Relaxed crystal structures

BaGaGeH (P3m1), relaxed in r2SCAN+rVV10:
{"group": "P3m1", "cell": {"a": 4.311, "c": 5.2}, "sites": [["Ba", "1a", 0, 0, 0], ["Ga", "1b", "1/3", "2/3", 0.4528], ["Ge", "1c", "2/3", "1/3", 0.5524], ["H", "1b", "1/3", "2/3", 0.1225]]}

BaInGeH (P3m1), relaxed in r2SCAN+rVV10:
{"group": "P3m1", "cell": {"a": 4.531, "c": 5.282}, "sites": [["Ba", "1a", 0, 0, 0], ["In", "1b", "1/3", "2/3", 0.464], ["Ge", "1c", "2/3", "1/3", 0.5803], ["H", "1b", "1/3", "2/3", 0.0966]]}

LiBaHTe (P3m1), relaxed in r2SCAN+rVV10:
{"group": "P3m1", "cell": {"a": 4.654, "c": 4.998}, "sites": [["Ba", "1a", 0, 0, 0], ["Li", "1b", "1/3", "2/3", 0.4306], ["Te", "1c", "2/3", "1/3", 0.5179], ["H", "1b", "1/3", "2/3", 0.0571]]}

Ba2PtH (P3m1), relaxed in r2SCAN+rVV10:
{"group": "P3m1", "cell": {"a": 4.445, "c": 7.431}, "sites": [["Ba", "1a", 0, 0, 0], ["Ba", "1b", "1/3", "2/3", 0.5228], ["Pt", "1c", "2/3", "1/3", 0.7471], ["H", "1b", "1/3", "2/3", 0.1633]]}

Ba2PtH (P-3m1), relaxed in r2SCAN+rVV10:
{"group": "P-3m1", "cell": {"a": 4.314, "c": 7.254}, "sites": [["Pt", "1a", 0, 0, 0], ["Ba", "2d", "1/3", "2/3", 0.2514], ["H", "1b", 0, 0, 0.5]]}

KBa2Pt (P3m1), relaxed in r2SCAN+rVV10:
{"group": "P3m1", "cell": {"a": 4.538, "c": 11.799}, "sites": [["Ba", "1a", 0, 0, 0], ["Ba", "1b", "1/3", "2/3", 0.7161], ["Pt", "1c", "2/3", "1/3", 0.8578], ["K", "1b", "1/3", "2/3", 0.3453]]}

RbBa2Pt (P3m1), relaxed in r2SCAN+rVV10:
{"group": "P3m1", "cell": {"a": 4.571, "c": 12.061}, "sites": [["Ba", "1a", 0, 0, 0], ["Ba", "1b", "1/3", "2/3", 0.7246], ["Pt", "1c", "2/3", "1/3", 0.8621], ["Rb", "1b", "1/3", "2/3", 0.3522]]}

KBaSrPt (P3m1), relaxed in r2SCAN+rVV10:
{"group": "P3m1", "cell": {"a": 4.487, "c": 11.133}, "sites": [["Ba", "1a", 0, 0, 0], ["K", "1b", "1/3", "2/3", 0.3666], ["Sr", "1c", "2/3", "1/3", 0.7099], ["Pt", "1b", "1/3", "2/3", 0.8502]]}

KBaSrIr (P3m1), relaxed in r2SCAN:
{"group": "P3m1", "cell": {"a": 4.504, "c": 10.949}, "sites": [["Ba", "1a", 0, 0, 0], ["K", "1b", "1/3", "2/3", 0.3741], ["Sr", "1c", "2/3", "1/3", 0.7259], ["Ir", "1b", "1/3", "2/3", 0.8642]]}

NaBaSrPt (P3m1), relaxed in r2SCAN:
{"group": "P3m1", "cell": {"a": 4.443, "c": 10.094}, "sites": [["Ba", "1a", 0, 0, 0], ["Na", "1b", "1/3", "2/3", 0.3505], ["Sr", "1c", "2/3", "1/3", 0.6733], ["Pt", "1b", "1/3", "2/3", 0.8316]]}

KBaCaPt (P3m1), relaxed in r2SCAN:
{"group": "P3m1", "cell": {"a": 4.443, "c": 10.882}, "sites": [["Ba", "1a", 0, 0, 0], ["K", "1b", "1/3", "2/3", 0.3865], ["Ca", "1c", "2/3", "1/3", 0.7187], ["Pt", "1b", "1/3", "2/3", 0.8408]]}

NaBaSrPt (P3m1), relaxed in r2SCAN+rVV10:
{"group": "P3m1", "cell": {"a": 4.408, "c": 9.996}, "sites": [["Ba", "1a", 0, 0, 0], ["Na", "1b", "1/3", "2/3", 0.3478], ["Sr", "1c", "2/3", "1/3", 0.6693], ["Pt", "1b", "1/3", "2/3", 0.8299]]}

Ba2SrPt (P3m1), relaxed in r2SCAN:
{"group": "P3m1", "cell": {"a": 4.519, "c": 10.88}, "sites": [["Ba", "1a", 0, 0, 0], ["Ba", "1b", "1/3", "2/3", 0.3646], ["Sr", "1c", "2/3", "1/3", 0.7014], ["Pt", "1b", "1/3", "2/3", 0.8462]]}

Ba2IrH (P3m1), relaxed in r2SCAN:
{"group": "P3m1", "cell": {"a": 4.727, "c": 6.759}, "sites": [["Ba", "1a", 0, 0, 0], ["Ir", "1b", "1/3", "2/3", 0.2302], ["Ba", "1c", "2/3", "1/3", 0.4388], ["H", "1b", "1/3", "2/3", -0.0143]]}

NaBa2Pt (P3m1), relaxed in r2SCAN+rVV10:
{"group": "P3m1", "cell": {"a": 4.457, "c": 10.907}, "sites": [["Ba", "1a", 0, 0, 0], ["Ba", "1b", "1/3", "2/3", 0.6867], ["Pt", "1c", "2/3", "1/3", 0.8424], ["Na", "1b", "1/3", "2/3", 0.3217]]}

Ba2SrPt (P3m1), relaxed in r2SCAN+rVV10:
{"group": "P3m1", "cell": {"a": 4.477, "c": 10.763}, "sites": [["Ba", "1a", 0, 0, 0], ["Ba", "1b", "1/3", "2/3", 0.3612], ["Sr", "1c", "2/3", "1/3", 0.6976], ["Pt", "1b", "1/3", "2/3", 0.8446]]}
